Relaxed structures: Fm-3m Co2FeGa(100) on P4/mmm TiAl(110)

1 cell of Co2FeGa(100) on 1 of TiAl(110), with [01-1] along [1-10]; the film is strained by +1.6% and −0.7% in the plane and −0.5% along its normal. The learned potential PET-MAD placed the film on the substrate, for up to three pairs of terminations. DFT then relaxed up to 6 Å on each side of the interface, with the rest of the substrate held and the rest of the film rigid, and the same atoms of each slab alone.

The interface (6 Al, 10 Co, 5 Fe, 5 Ga and 6 Ti atoms), relaxed in r2SCAN+rVV10:
32
Lattice="3.9686 0 0 0 4.0613 0 0 0 38.4" pbc="T T F"
Al 3.966 2.028 7.192
Ti 1.981 4.061 7.191
Al 1.984 2.029 9.124
Ti 0.001 4.059 9.16
Ti 1.984 0 11.129
Al 3.968 2.03 11.125
Ti 0 0 13.1
Al 1.985 2.03 13.1
Ti 1.986 0 15.065
Al 0.001 2.03 15.113
Ti 0.002 0 17.074
Al 1.987 2.031 17.101
Co 1.987 0 18.503
Co 0.003 2.031 18.561
Ga 0.003 0 19.978
Fe 1.987 2.031 19.963
Co 1.988 0 21.366
Co 0.003 2.031 21.364
Fe 0.004 0.001 22.788
Ga 1.988 2.031 22.779
Co 1.988 0.001 24.192
Co 0.004 2.031 24.192
Ga 0.004 0.001 25.599
Fe 1.988 2.031 25.599
Co 1.988 0.001 27.005
Co 0.004 2.031 27.005
Fe 0.004 0.001 28.412
Ga 1.988 2.031 28.412
Co 1.988 0.001 29.818
Co 0.004 2.031 29.818
Ga 0.004 0.001 31.224
Fe 1.988 2.031 31.224

The strained slab of Fm-3m Co2FeGa(100) alone (10 Co, 5 Fe and 5 Ga atoms), relaxed in r2SCAN+rVV10:
20
Lattice="3.9686 0 0 0 4.0613 0 0 0 25.92" pbc="T T F"
Co 1.99 0.002 6.521
Co 0.006 2.032 6.524
Ga 0.006 0.001 7.985
Fe 1.99 2.032 8.07
Co 1.99 0.001 9.436
Co 0.006 2.032 9.433
Fe 0.006 0.001 10.85
Ga 1.99 2.032 10.866
Co 1.99 0.001 12.257
Co 0.006 2.032 12.257
Ga 0.006 0.001 13.663
Fe 1.99 2.032 13.663
Co 1.99 0.001 15.07
Co 0.006 2.032 15.07
Fe 0.006 0.001 16.476
Ga 1.99 2.032 16.476
Co 1.99 0.001 17.882
Co 0.006 2.032 17.882
Ga 0.006 0.001 19.289
Fe 1.99 2.032 19.289

The interface (6 Al, 10 Co, 5 Fe, 5 Ga and 6 Ti atoms), relaxed in r2SCAN+rVV10:
32
Lattice="3.9686 0 0 0 4.0613 0 0 0 38.4" pbc="T T F"
Al 3.966 2.028 7.111
Ti 1.981 4.061 7.109
Al 1.984 2.029 9.043
Ti 0.001 4.059 9.079
Ti 1.984 0 11.047
Al 3.968 2.03 11.043
Al 1.982 2.03 13.031
Ti 3.966 4.061 13.016
Al 3.965 2.03 15.005
Ti 1.981 4.061 15.003
Al 1.98 2.03 17.001
Ti 3.964 4.061 16.97
Fe 1.979 0 18.779
Ga 3.963 2.03 18.803
Co 1.979 2.031 20.171
Co 3.963 4.061 20.151
Ga 1.978 0 21.603
Fe 3.963 2.03 21.603
Co 3.963 0 23.005
Co 1.978 2.031 23
Fe 1.978 0 24.422
Ga 3.962 2.03 24.422
Co 3.962 0 25.828
Co 1.978 2.03 25.828
Ga 1.978 0 27.235
Fe 3.962 2.03 27.235
Co 3.962 0 28.641
Co 1.978 2.03 28.641
Fe 1.978 0 30.048
Ga 3.962 2.03 30.048
Co 3.962 0 31.454
Co 1.978 2.03 31.454

The strained slab of Fm-3m Co2FeGa(100) alone (10 Co, 5 Fe and 5 Ga atoms), relaxed in r2SCAN+rVV10:
20
Lattice="3.9686 0 0 0 4.0613 0 0 0 25.92" pbc="T T F"
Ga 0.001 2.035 6.595
Fe 1.984 0.002 6.698
Co 3.968 0.005 7.96
Co 1.985 2.033 7.964
Ga 1.984 0.002 9.449
Fe 0 2.034 9.456
Co 0 0.003 10.832
Co 1.984 2.033 10.829
Fe 1.984 0.003 12.257
Ga 0 2.034 12.257
Co 0 0.003 13.663
Co 1.984 2.034 13.663
Ga 1.984 0.003 15.07
Fe 0 2.034 15.07
Co 0 0.003 16.476
Co 1.984 2.034 16.476
Fe 1.984 0.003 17.882
Ga 0 2.034 17.882
Co 0 0.003 19.289
Co 1.984 2.034 19.289
